Relaxed structures from a DFT study of Pt on Ti's site at the top of the slip by 1/2[1-10] on (110) in TiN (Fm-3m)

They can include metastable forms and reference structures, such as a clean host or a free molecule. Learned potentials proposed many of the starting structures, and made any amorphous part.

A guest at one site (N60PtTi59), relaxed in r2SCAN with the slip held:
120
Lattice="5.9855 -4.2324 0 5.9855 4.2324 0 0 -2.1162 22.8036" pbc="T T T"
Ti 4.49 -2.116 0.798
Ti 7.482 -2.118 0.796
N 1.496 0 0.795
N 4.489 0 0.794
N 7.482 0 0.794
N 10.475 0 0.794
Ti 4.488 2.116 0.798
Ti 7.482 2.117 0.798
Ti 5.985 -4.233 2.296
N 2.993 -2.117 2.288
N 5.985 -2.116 2.288
N 8.979 -2.116 2.288
Ti 2.994 0 2.296
Ti 5.986 0 2.294
Ti 8.978 0 2.294
N 5.985 2.116 2.288
Ti 4.489 -2.116 3.769
Ti 7.482 -2.116 3.768
N 1.496 0 3.779
N 4.491 0 3.777
N 7.482 0 3.779
N 10.473 0 3.777
Ti 4.49 2.116 3.769
Ti 7.482 2.117 3.769
Ti 5.985 -4.232 5.265
N 2.992 -2.117 5.273
N 5.987 -2.116 5.273
N 8.977 -2.116 5.273
Ti 2.993 0 5.265
Ti 5.982 0 5.266
Ti 8.982 0 5.266
N 5.986 2.116 5.273
N 1.496 0 6.739
Ti 4.489 -2.116 6.775
Ti 7.482 -2.1 6.782
N 4.506 0 6.752
N 7.482 0 6.768
N 10.458 0 6.752
Ti 4.49 2.116 6.775
Ti 7.482 2.1 6.782
Ti 5.953 -4.233 8.232
Ti 3.025 0 8.232
N 2.993 -2.117 8.288
N 5.985 -2.115 8.289
N 8.979 -2.115 8.289
Ti 5.985 0.001 8.285
Ti 8.979 0.001 8.285
N 5.985 2.115 8.288
N 1.496 0.001 9.501
Ti 7.482 -2.156 9.689
Ti 4.489 -2.116 9.697
N 4.471 -0.001 9.713
N 7.482 0.001 9.71
N 10.493 -0.001 9.713
Ti 4.489 2.116 9.697
Ti 7.482 2.154 9.691
Pt 7.482 -4.232 11.495
Ti 4.556 -4.232 11.743
N 4.489 -2.115 11.7
N 10.475 -2.115 11.7
N 7.482 -2.04 11.719
Ti 4.423 0 11.743
Ti 7.482 -0.002 11.679
N 7.482 2.04 11.717
Ti 2.99 -2.13 13.136
Ti 5.988 -2.103 13.138
Ti 8.975 -2.103 13.138
N 5.975 0 13.1
N 8.989 0 13.1
Ti 5.988 2.103 13.136
N 5.909 -4.232 13.229
N 3.069 0 13.229
Ti 7.482 -4.233 14.607
N 1.496 -2.114 14.639
N 4.489 -2.116 14.645
N 7.482 -2.118 14.639
N 10.475 -2.116 14.645
Ti 7.482 0 14.605
Ti 4.438 -4.232 14.693
Ti 4.54 0 14.693
N 5.989 -4.232 16.134
Ti 2.998 -2.102 16.133
Ti 5.981 -2.131 16.132
Ti 8.982 -2.131 16.132
N 2.989 0 16.134
Ti 5.98 2.131 16.133
N 6.004 0 16.152
N 8.959 0 16.152
Ti 4.491 -4.232 17.644
Ti 7.482 -4.232 17.64
N 1.496 -2.113 17.632
N 4.489 -2.116 17.634
N 7.482 -2.119 17.632
N 10.475 -2.116 17.634
Ti 4.487 0 17.644
Ti 7.482 0 17.619
N 5.986 -4.232 19.124
Ti 2.994 -2.119 19.122
Ti 5.983 -2.114 19.121
Ti 8.98 -2.114 19.121
N 2.992 0 19.124
N 5.989 0 19.123
N 8.975 0 19.123
Ti 5.984 2.114 19.122
Ti 4.491 -4.232 20.614
Ti 7.482 -4.231 20.614
N 1.496 -2.116 20.615
N 4.49 -2.116 20.617
N 7.482 -2.116 20.615
N 10.474 -2.116 20.617
Ti 4.488 0 20.614
Ti 7.482 -0.001 20.618
N 5.984 -4.233 22.107
Ti 2.991 -2.117 22.104
Ti 5.987 -2.115 22.106
Ti 8.976 -2.115 22.106
N 2.994 0 22.107
N 5.984 0 22.108
N 8.98 0 22.108
Ti 5.987 2.115 22.104

A guest at one site (N60PtTi59), relaxed in r2SCAN with the slip held:
120
Lattice="5.9855 -4.2324 0 5.9855 4.2324 0 0 -2.1162 22.8036" pbc="T T T"
Ti 4.464 -2.102 0.816
Ti 7.507 -2.102 0.816
N 1.491 0 0.798
N 10.48 0 0.798
Ti 4.465 2.102 0.817
Ti 7.506 2.102 0.817
N 4.388 0 0.901
N 7.583 0 0.901
Ti 5.985 -4.232 2.294
N 2.993 -2.116 2.315
N 5.985 -2.111 2.296
N 8.978 -2.116 2.315
Ti 5.985 0 2.315
N 5.985 2.111 2.296
Ti 2.934 0 2.365
Ti 9.037 0 2.365
Ti 4.486 -2.103 3.789
Ti 7.485 -2.103 3.789
N 1.481 0 3.817
N 4.489 0 3.803
N 7.482 0 3.803
N 10.49 0 3.817
Ti 4.487 2.102 3.788
Ti 7.484 2.102 3.788
Ti 5.985 -4.232 5.274
N 2.993 -2.116 5.302
N 5.985 -2.113 5.297
N 8.978 -2.116 5.302
Ti 3.001 0 5.297
Ti 5.985 -0.001 5.296
Ti 8.97 0 5.297
N 5.985 2.113 5.298
Ti 4.489 -2.121 6.806
Ti 7.482 -2.121 6.806
N 1.495 0 6.788
N 4.488 0 6.788
N 7.483 0 6.788
N 10.476 0 6.788
Ti 4.489 2.121 6.805
Ti 7.482 2.121 6.805
Ti 5.985 -4.233 8.299
N 2.993 -2.116 8.307
N 5.985 -2.117 8.304
N 8.978 -2.116 8.307
Ti 2.996 0 8.295
Ti 5.985 0.001 8.286
Ti 8.975 0 8.295
N 5.985 2.117 8.304
Ti 4.492 -2.116 9.7
Ti 7.479 -2.116 9.7
N 1.497 0 9.715
N 4.49 0 9.715
N 7.481 0 9.715
N 10.474 0 9.715
Ti 4.49 2.116 9.7
Ti 7.481 2.116 9.7
Ti 4.49 -4.232 11.706
Ti 7.481 -4.232 11.706
N 1.497 -2.116 11.691
N 4.49 -2.116 11.691
N 7.481 -2.116 11.691
N 10.474 -2.116 11.691
Ti 4.492 -0.001 11.706
Ti 7.479 -0.001 11.706
N 5.985 -4.233 13.102
Ti 2.996 -2.116 13.111
Ti 5.985 -2.117 13.12
Ti 8.975 -2.116 13.111
N 2.993 0 13.099
N 5.985 0.001 13.102
N 8.978 0 13.099
Ti 5.985 2.116 13.107
Ti 4.489 -4.237 14.6
Ti 7.482 -4.237 14.6
N 1.495 -2.116 14.618
N 4.488 -2.116 14.618
N 7.483 -2.116 14.618
N 10.476 -2.116 14.618
Ti 4.489 0.005 14.6
Ti 7.482 0.005 14.6
N 5.985 -4.229 16.108
Ti 3.001 -2.116 16.109
Ti 5.985 -2.115 16.11
Ti 8.97 -2.116 16.109
N 2.993 0 16.104
N 5.985 -0.003 16.108
N 8.978 0 16.104
Ti 5.985 2.116 16.132
Ti 4.487 -4.219 17.617
Ti 7.484 -4.219 17.617
N 1.481 -2.116 17.589
N 4.489 -2.116 17.603
N 7.482 -2.116 17.603
N 10.49 -2.116 17.589
Ti 4.486 -0.014 17.617
Ti 7.485 -0.014 17.617
Ti 2.934 -2.116 19.041
Ti 9.037 -2.116 19.041
N 5.985 -4.227 19.11
Ti 5.985 -2.116 19.091
N 2.993 0 19.091
N 5.985 -0.005 19.11
N 8.978 0 19.091
Ti 5.985 2.116 19.112
N 4.388 -2.117 20.505
N 7.583 -2.117 20.505
Ti 4.465 -4.218 20.589
Ti 7.506 -4.218 20.589
N 1.491 -2.116 20.608
N 10.48 -2.116 20.608
Ti 4.464 -0.014 20.59
Ti 7.507 -0.014 20.59
N 5.985 -4.299 22.104
Ti 2.98 -2.116 22.105
Pt 5.985 -2.116 22.105
Ti 8.991 -2.116 22.105
N 2.993 0 22.105
N 8.978 0 22.105
N 5.985 0.067 22.106
Ti 5.985 2.116 22.105

A guest at one site (N60PtTi59), relaxed in r2SCAN with the slip held:
120
Lattice="5.9855 -4.2324 0 5.9855 4.2324 0 0 -2.1162 22.8036" pbc="T T T"
Ti 4.49 -2.116 0.801
Ti 7.481 -2.117 0.798
N 1.496 0 0.798
N 4.489 0 0.797
N 7.483 0 0.798
N 10.476 0 0.797
Ti 4.488 2.116 0.801
Ti 7.481 2.117 0.801
Ti 5.986 -4.233 2.299
N 2.992 -2.117 2.292
N 5.985 -2.116 2.293
N 8.977 -2.116 2.292
Ti 2.993 0 2.301
Ti 5.986 0 2.297
Ti 8.98 0 2.299
N 5.984 2.116 2.293
Ti 4.487 -2.112 3.774
Ti 7.482 -2.116 3.775
N 1.497 0 3.784
N 4.492 0 3.782
N 7.482 0 3.783
N 10.473 0 3.782
Ti 4.491 2.112 3.775
Ti 7.481 2.116 3.775
Ti 5.983 -4.232 5.268
N 2.992 -2.117 5.28
N 5.988 -2.116 5.279
N 8.977 -2.116 5.279
Ti 2.993 0 5.266
Ti 5.982 0 5.278
Ti 8.98 -0.001 5.272
N 5.988 2.117 5.279
Ti 4.491 -2.125 6.778
Ti 7.481 -2.106 6.793
N 1.495 0 6.751
N 4.503 0 6.762
N 7.478 -0.001 6.772
N 10.464 0 6.763
Ti 4.491 2.125 6.778
Ti 7.48 2.106 6.791
Ti 5.962 -4.232 8.25
Ti 3.032 -0.001 8.245
N 2.99 -2.116 8.293
N 5.984 -2.118 8.304
N 8.976 -2.116 8.294
Ti 5.991 0 8.295
Ti 8.968 0.001 8.279
N 5.983 2.117 8.304
N 1.552 0 9.53
Ti 7.486 -2.153 9.717
Ti 4.487 -2.11 9.701
N 4.464 0 9.731
N 7.476 0.001 9.712
N 10.444 -0.001 9.692
Ti 4.487 2.11 9.701
Ti 7.486 2.151 9.718
Pt 7.04 -4.234 11.434
Ti 4.535 -4.232 11.698
N 4.541 -2.107 11.702
N 7.608 -1.984 11.716
Ti 7.516 -0.001 11.691
N 7.61 1.984 11.714
N 4.54 2.108 11.702
Ti 4.493 -0.001 11.769
Ti 2.972 -2.119 13.119
Ti 5.981 -2.15 13.128
Ti 8.959 -2.115 13.119
N 5.985 0.001 13.117
N 8.993 0 13.13
Ti 5.98 2.15 13.126
N 5.934 -4.233 13.222
N 3.081 0 13.196
Ti 7.52 -4.233 14.603
N 1.492 -2.115 14.637
N 4.497 -2.115 14.636
N 7.478 -2.118 14.637
N 10.483 -2.117 14.636
Ti 7.467 0.001 14.606
Ti 4.431 -4.232 14.7
Ti 4.517 -0.001 14.694
N 5.984 -4.232 16.126
Ti 3 -2.106 16.13
Ti 5.987 -2.125 16.133
Ti 8.984 -2.127 16.128
N 2.986 0 16.138
N 8.959 0 16.145
Ti 5.985 2.125 16.134
N 6 0 16.156
Ti 4.489 -4.232 17.648
Ti 7.477 -4.232 17.626
N 1.497 -2.113 17.632
N 4.49 -2.118 17.632
N 7.483 -2.119 17.632
N 10.476 -2.115 17.631
Ti 4.483 0 17.64
Ti 7.489 0 17.616
N 5.99 -4.232 19.123
Ti 2.994 -2.117 19.121
Ti 5.982 -2.114 19.124
Ti 8.981 -2.116 19.121
N 2.991 0 19.124
N 5.989 0 19.12
N 8.976 0 19.125
Ti 5.982 2.114 19.125
Ti 4.49 -4.232 20.615
Ti 7.482 -4.231 20.616
N 1.496 -2.116 20.616
N 4.489 -2.116 20.617
N 7.481 -2.116 20.615
N 10.473 -2.116 20.617
Ti 4.49 0 20.619
Ti 7.482 -0.001 20.617
N 5.985 -4.233 22.109
Ti 2.991 -2.118 22.106
Ti 5.987 -2.115 22.107
Ti 8.977 -2.114 22.107
N 2.993 0 22.109
N 5.985 0 22.11
N 8.979 0 22.11
Ti 5.985 2.115 22.104

A guest at one site (N60PtTi59), relaxed in r2SCAN with the slip held:
120
Lattice="5.9855 -4.2324 0 5.9855 4.2324 0 0 -2.1162 22.8036" pbc="T T T"
Ti 4.489 -2.118 0.804
Ti 7.482 -2.118 0.804
N 1.497 0 0.804
N 4.49 0 0.806
N 7.481 0 0.806
N 10.474 0 0.804
Ti 4.489 2.118 0.803
Ti 7.482 2.118 0.803
Ti 5.985 -4.233 2.304
N 2.992 -2.116 2.297
N 5.985 -2.116 2.297
N 8.979 -2.116 2.297
Ti 2.991 0 2.307
Ti 5.985 0.002 2.301
Ti 8.979 0 2.307
N 5.985 2.116 2.297
Ti 4.489 -2.117 3.779
Ti 7.482 -2.117 3.779
N 1.497 0 3.788
N 4.489 0 3.788
N 7.482 0 3.788
N 10.474 0 3.788
Ti 4.49 2.117 3.78
Ti 7.481 2.117 3.78
Ti 5.985 -4.236 5.268
N 2.988 -2.117 5.275
N 5.985 -2.116 5.282
N 8.983 -2.117 5.275
Ti 2.993 0 5.276
Ti 5.985 0.003 5.268
Ti 8.978 0 5.276
N 5.985 2.116 5.28
Ti 4.482 -2.116 6.78
Ti 7.489 -2.116 6.78
N 1.495 -0.001 6.767
N 4.49 0.001 6.767
N 7.481 0.001 6.767
N 10.476 -0.001 6.767
Ti 4.486 2.116 6.786
Ti 7.485 2.116 6.786
N 5.985 -2.117 8.238
Ti 5.985 -4.238 8.281
N 2.984 -2.116 8.275
N 8.987 -2.116 8.275
Ti 2.992 0 8.285
Ti 5.985 0.007 8.28
Ti 8.979 0 8.285
N 5.985 2.116 8.317
Ti 4.483 -2.115 9.657
Ti 7.488 -2.115 9.657
N 1.501 -0.017 9.706
N 4.485 0.016 9.706
N 7.486 0.016 9.706
N 10.47 -0.017 9.706
Ti 4.472 2.116 9.699
Ti 7.499 2.116 9.699
N 4.003 -2.117 11.554
N 7.968 -2.117 11.554
Ti 1.5 -0.047 11.727
Ti 4.485 0.048 11.727
Ti 7.486 0.048 11.727
Ti 10.471 -0.047 11.727
N 4.558 2.117 11.73
N 7.413 2.117 11.73
Pt 5.985 -2.115 11.815
N 5.985 -4.26 13.156
Ti 3.007 -2.116 13.231
Ti 8.964 -2.116 13.231
N 2.993 0 13.151
N 5.985 0.028 13.156
N 8.978 0 13.151
Ti 5.985 2.115 13.158
Ti 4.517 -4.18 14.636
Ti 7.454 -4.18 14.636
Ti 4.517 -0.053 14.637
Ti 7.454 -0.053 14.637
N 1.489 -2.116 14.67
N 4.438 -2.116 14.704
N 7.533 -2.116 14.704
N 10.482 -2.116 14.67
Ti 5.985 -2.116 16.072
Ti 5.985 2.117 16.145
N 5.985 -4.229 16.151
Ti 2.949 -2.116 16.194
Ti 9.022 -2.116 16.194
N 2.993 0 16.153
N 5.985 -0.003 16.151
N 8.978 0 16.153
N 4.492 -2.116 17.635
N 7.479 -2.116 17.635
Ti 4.489 -0.01 17.65
Ti 7.482 -0.01 17.65
Ti 4.489 -4.223 17.65
Ti 7.482 -4.223 17.65
N 1.487 -2.116 17.655
N 10.484 -2.116 17.655
N 5.985 -4.23 19.136
Ti 2.987 -2.116 19.143
Ti 5.985 -2.116 19.124
Ti 8.984 -2.116 19.143
N 2.993 0 19.13
N 5.985 -0.003 19.136
N 8.978 0 19.13
Ti 5.985 2.116 19.1
Ti 4.488 -4.23 20.627
Ti 7.483 -4.23 20.627
N 1.493 -2.116 20.631
N 4.489 -2.116 20.626
N 7.482 -2.116 20.626
N 10.478 -2.116 20.631
Ti 4.486 -0.002 20.627
Ti 7.485 -0.002 20.627
N 5.985 -4.232 22.117
Ti 2.999 -2.116 22.123
Ti 5.985 -2.117 22.114
Ti 8.972 -2.116 22.123
N 2.993 0 22.117
N 5.985 -0.001 22.117
N 8.978 0 22.117
Ti 5.985 2.117 22.117

A guest at one site (N60PtTi59), relaxed in r2SCAN with the slip held:
120
Lattice="5.9855 -4.2324 0 5.9855 4.2324 0 0 -2.1162 22.8036" pbc="T T T"
Ti 4.492 -2.116 0.806
Ti 7.482 -2.115 0.807
N 1.496 -0.001 0.806
N 4.489 0 0.808
N 7.482 0.001 0.806
N 10.474 0 0.808
Ti 4.486 2.116 0.806
Ti 7.482 2.115 0.816
Ti 5.986 -4.232 2.304
N 2.993 -2.116 2.3
N 5.988 -2.116 2.302
N 8.976 -2.116 2.302
Ti 2.993 0 2.304
Ti 5.984 -0.001 2.304
Ti 8.979 -0.001 2.304
N 5.986 2.116 2.3
Ti 4.487 -2.116 3.779
Ti 7.482 -2.117 3.788
N 1.496 0 3.788
N 4.489 0 3.788
N 7.482 0 3.787
N 10.475 0 3.788
Ti 4.492 2.116 3.779
Ti 7.482 2.117 3.785
Ti 5.986 -4.234 5.273
N 2.993 -2.116 5.282
N 5.985 -2.117 5.282
N 8.979 -2.117 5.282
Ti 2.993 -0.001 5.273
Ti 5.986 0.001 5.273
Ti 8.978 0.001 5.273
N 5.986 2.117 5.282
Ti 4.49 -2.116 6.776
Ti 7.482 -2.116 6.783
N 1.496 0 6.77
N 4.489 0 6.768
N 7.482 0 6.764
N 10.475 0 6.768
Ti 4.489 2.116 6.776
Ti 7.482 2.116 6.784
Ti 5.987 -4.232 8.277
N 2.988 -2.116 8.284
N 5.99 -2.116 8.285
N 8.974 -2.116 8.285
Ti 2.992 0 8.277
Ti 5.989 0 8.269
Ti 8.975 0 8.269
N 5.99 2.117 8.284
Ti 4.488 -2.116 9.667
Ti 7.482 -2.119 9.689
N 1.496 0 9.723
N 4.487 0 9.68
N 7.482 -0.001 9.702
N 10.477 0 9.68
Ti 4.49 2.116 9.667
Ti 7.482 2.12 9.689
Ti 4.586 -0.001 11.644
Ti 10.378 -0.001 11.644
Ti 7.482 -4.233 11.727
N 1.496 -2.109 11.676
N 4.489 -2.116 11.66
N 7.482 -2.123 11.675
N 10.475 -2.116 11.66
Ti 7.482 0 11.681
N 5.892 -4.232 12.911
N 3.087 0 12.911
Ti 2.989 -2.107 13.103
Ti 5.991 -2.126 13.103
Ti 8.973 -2.126 13.103
N 5.995 0 13.106
N 8.968 0 13.106
Ti 5.99 2.125 13.103
N 1.496 -2.215 14.549
Ti 4.484 -4.232 14.601
N 4.489 -2.115 14.613
N 10.475 -2.115 14.613
N 7.482 -2.016 14.551
Ti 4.495 0.001 14.601
Ti 7.482 0.001 14.588
Pt 7.482 -4.238 15.111
Ti 3 -2.11 16.118
Ti 5.982 -2.123 16.115
Ti 8.982 -2.123 16.115
N 6 0 16.125
N 8.964 0 16.125
Ti 5.979 2.122 16.118
N 5.767 -4.231 16.22
N 3.211 0.001 16.22
N 1.496 -2.109 17.623
N 4.489 -2.116 17.627
N 7.482 -2.124 17.623
N 10.475 -2.116 17.627
Ti 7.482 0 17.631
Ti 4.452 -4.233 17.713
Ti 7.482 -4.232 17.703
Ti 4.527 0 17.713
N 5.993 -4.233 19.14
Ti 2.991 -2.106 19.126
Ti 5.987 -2.126 19.126
Ti 8.977 -2.126 19.126
N 2.986 0 19.14
N 6.001 0 19.141
N 8.963 0 19.141
Ti 5.987 2.126 19.126
Ti 4.49 -4.232 20.635
Ti 7.482 -4.233 20.644
N 1.496 -2.116 20.634
N 4.489 -2.116 20.631
N 7.482 -2.117 20.633
N 10.475 -2.116 20.631
Ti 4.488 0 20.635
Ti 7.482 0 20.608
N 5.985 -4.232 22.121
Ti 2.996 -2.124 22.126
Ti 5.982 -2.109 22.125
Ti 8.981 -2.109 22.125
N 2.993 0 22.121
N 5.99 0 22.121
N 8.974 0 22.121
Ti 5.982 2.109 22.126

A guest at one site (N60PtTi59), relaxed in r2SCAN with the slip held:
120
Lattice="5.9855 -4.2324 0 5.9855 4.2324 0 0 -2.1162 22.8036" pbc="T T T"
Ti 7.482 -2.116 0.787
N 1.496 0 0.831
N 4.489 0 0.828
N 7.482 0 0.832
N 10.475 0 0.828
Ti 7.482 2.117 0.811
Ti 4.448 -2.116 0.874
Ti 4.53 2.116 0.874
Ti 5.981 -4.224 2.335
N 2.977 -2.116 2.341
N 5.985 -2.116 2.327
N 8.978 -2.116 2.327
Ti 2.997 0.008 2.335
Ti 5.982 -0.009 2.334
Ti 8.982 -0.009 2.334
N 6.001 2.116 2.341
Ti 4.486 -2.116 3.821
Ti 7.482 -2.115 3.802
N 1.496 0.002 3.817
N 4.489 0 3.816
N 7.482 -0.002 3.818
N 10.475 0 3.816
Ti 4.493 2.116 3.821
Ti 7.482 2.116 3.79
Ti 5.983 -4.233 5.3
N 2.991 -2.116 5.311
N 5.987 -2.116 5.308
N 8.977 -2.116 5.308
Ti 2.995 -0.001 5.3
Ti 5.981 0 5.299
Ti 8.983 0 5.299
N 5.987 2.116 5.311
Ti 4.491 -2.116 6.812
Ti 7.482 -2.115 6.807
N 1.496 0 6.794
N 4.49 0 6.795
N 7.482 0 6.794
N 10.474 0 6.795
Ti 4.488 2.117 6.812
Ti 7.482 2.116 6.808
Ti 5.986 -4.234 8.299
N 2.993 -2.116 8.311
N 5.986 -2.116 8.312
N 8.977 -2.116 8.312
Ti 2.992 -0.002 8.299
Ti 5.985 0.001 8.301
Ti 8.979 0.001 8.301
N 5.985 2.116 8.311
Ti 4.489 -2.116 9.704
Ti 7.482 -2.117 9.705
N 1.496 0 9.718
N 4.488 0 9.718
N 7.482 -0.001 9.72
N 10.476 0 9.718
Ti 4.489 2.116 9.704
Ti 7.482 2.117 9.704
Ti 4.489 -4.232 11.709
Ti 7.482 -4.234 11.711
N 1.496 -2.119 11.693
N 4.489 -2.116 11.69
N 7.482 -2.114 11.693
N 10.475 -2.116 11.69
Ti 4.489 0 11.709
Ti 7.482 0 11.708
N 5.985 -4.233 13.095
Ti 2.995 -2.118 13.105
Ti 5.984 -2.114 13.103
Ti 8.98 -2.114 13.103
N 2.993 0 13.095
N 5.988 0 13.095
N 8.976 0 13.095
Ti 5.984 2.114 13.105
Ti 4.488 -4.233 14.598
Ti 7.482 -4.232 14.586
N 1.496 -2.116 14.612
N 4.489 -2.116 14.617
N 7.482 -2.116 14.613
N 10.475 -2.116 14.617
Ti 4.49 0 14.598
Ti 7.482 -0.001 14.623
N 5.99 -4.233 16.099
Ti 2.989 -2.104 16.119
Ti 5.987 -2.128 16.12
Ti 8.977 -2.128 16.12
N 2.988 0 16.099
N 5.999 0 16.097
N 8.965 0 16.097
Ti 5.99 2.128 16.119
Ti 7.482 -4.232 17.526
Ti 4.444 -4.232 17.552
N 1.496 -2.11 17.616
N 4.489 -2.116 17.615
N 7.482 -2.122 17.615
N 10.475 -2.116 17.615
Ti 4.534 0 17.552
Ti 7.482 0 17.61
N 5.752 -4.232 19.024
N 3.226 0 19.024
Ti 2.996 -2.117 19.115
Ti 5.984 -2.116 19.118
Ti 8.98 -2.116 19.118
N 6.006 0 19.118
N 8.958 0 19.118
Ti 5.982 2.115 19.115
Pt 7.482 -4.233 20.061
N 4.489 -2.116 20.63
N 10.475 -2.116 20.63
Ti 7.482 0.001 20.614
Ti 4.502 -4.232 20.666
N 1.496 -2.233 20.706
N 7.482 -2 20.706
Ti 4.476 0 20.666
Ti 2.984 -2.085 22.127
Ti 5.995 -2.147 22.128
Ti 8.969 -2.147 22.128
N 5.983 0 22.135
N 8.98 0 22.135
Ti 5.994 2.147 22.127
N 5.916 -4.232 22.238
N 3.062 0 22.238

A guest at one site (N60PtTi59), relaxed in r2SCAN with the slip held:
120
Lattice="5.9855 -4.2324 0 5.9855 4.2324 0 0 -2.1162 22.8036" pbc="T T T"
Ti 4.497 -2.088 0.817
Ti 7.474 -2.088 0.817
N 1.496 0 0.823
N 10.475 0 0.823
Ti 4.498 2.087 0.817
Ti 7.473 2.087 0.817
N 4.419 0 0.922
N 7.552 0 0.922
Ti 5.985 -4.232 2.314
N 2.993 -2.116 2.32
N 5.985 -2.116 2.324
N 8.978 -2.116 2.32
Ti 5.985 -0.001 2.288
N 5.985 2.115 2.324
Ti 2.957 0 2.375
Ti 9.014 0 2.375
Ti 4.487 -2.111 3.808
Ti 7.484 -2.111 3.808
N 1.481 0 3.829
N 4.489 0 3.814
N 7.482 0 3.814
N 10.49 0 3.829
Ti 4.488 2.111 3.808
Ti 7.483 2.111 3.808
Ti 5.985 -4.232 5.28
N 2.993 -2.116 5.307
N 5.985 -2.114 5.309
N 8.978 -2.116 5.307
Ti 2.994 0 5.307
Ti 5.985 -0.001 5.29
Ti 8.977 0 5.307
N 5.986 2.114 5.309
Ti 4.486 -2.117 6.809
Ti 7.485 -2.117 6.809
N 1.495 0 6.794
N 4.49 0 6.792
N 7.481 0 6.792
N 10.476 0 6.794
Ti 4.487 2.117 6.808
Ti 7.484 2.117 6.808
Ti 5.985 -4.233 8.298
N 2.993 -2.117 8.31
N 5.985 -2.117 8.31
N 8.978 -2.117 8.31
Ti 2.996 0 8.305
Ti 5.985 0.001 8.294
Ti 8.975 0 8.305
N 5.986 2.116 8.31
Ti 4.489 -2.117 9.699
Ti 7.482 -2.117 9.699
N 1.496 0 9.716
N 4.49 0 9.717
N 7.481 0 9.717
N 10.475 0 9.716
Ti 4.488 2.117 9.7
Ti 7.483 2.117 9.7
Ti 4.488 -4.232 11.705
Ti 7.483 -4.232 11.705
N 1.497 -2.116 11.689
N 4.491 -2.116 11.687
N 7.48 -2.116 11.687
N 10.474 -2.116 11.689
Ti 4.489 -0.001 11.705
Ti 7.482 -0.001 11.705
N 5.985 -4.233 13.097
Ti 2.999 -2.117 13.11
Ti 5.986 -2.117 13.115
Ti 8.972 -2.117 13.11
N 2.993 0 13.097
N 5.986 0.001 13.098
N 8.978 0 13.097
Ti 5.986 2.116 13.1
Ti 4.486 -4.243 14.593
Ti 7.485 -4.243 14.593
N 1.494 -2.116 14.612
N 4.485 -2.117 14.61
N 7.486 -2.117 14.61
N 10.477 -2.116 14.612
Ti 4.486 0.01 14.592
Ti 7.485 0.01 14.592
N 5.986 -4.233 16.096
Ti 3.001 -2.116 16.106
Ti 5.985 -2.115 16.084
Ti 8.97 -2.116 16.106
N 2.993 0 16.099
N 5.986 0 16.095
N 8.978 0 16.099
Ti 5.985 2.115 16.13
Ti 4.493 -4.223 17.607
Ti 7.478 -4.223 17.607
N 1.482 -2.116 17.587
N 4.491 -2.117 17.592
N 7.48 -2.117 17.592
N 10.489 -2.116 17.587
Ti 4.492 -0.009 17.606
Ti 7.479 -0.009 17.606
Ti 2.952 -2.116 19.026
Ti 5.985 -2.116 18.986
Ti 9.019 -2.116 19.026
N 5.986 -4.228 19.1
N 2.993 0 19.102
N 5.985 -0.004 19.101
N 8.978 0 19.102
Ti 5.986 2.116 19.083
N 4.239 -2.115 20.525
N 7.732 -2.115 20.525
Ti 4.485 -4.23 20.613
Ti 7.486 -4.23 20.613
N 1.472 -2.116 20.613
N 10.499 -2.116 20.613
Ti 4.485 -0.003 20.615
Ti 7.486 -0.003 20.615
Pt 5.985 -2.119 21.526
N 2.993 0.001 22.12
N 8.978 0.001 22.12
Ti 5.986 2.117 22.102
N 5.986 -4.349 22.195
Ti 3.012 -2.116 22.161
Ti 8.959 -2.116 22.161
N 5.985 0.117 22.195
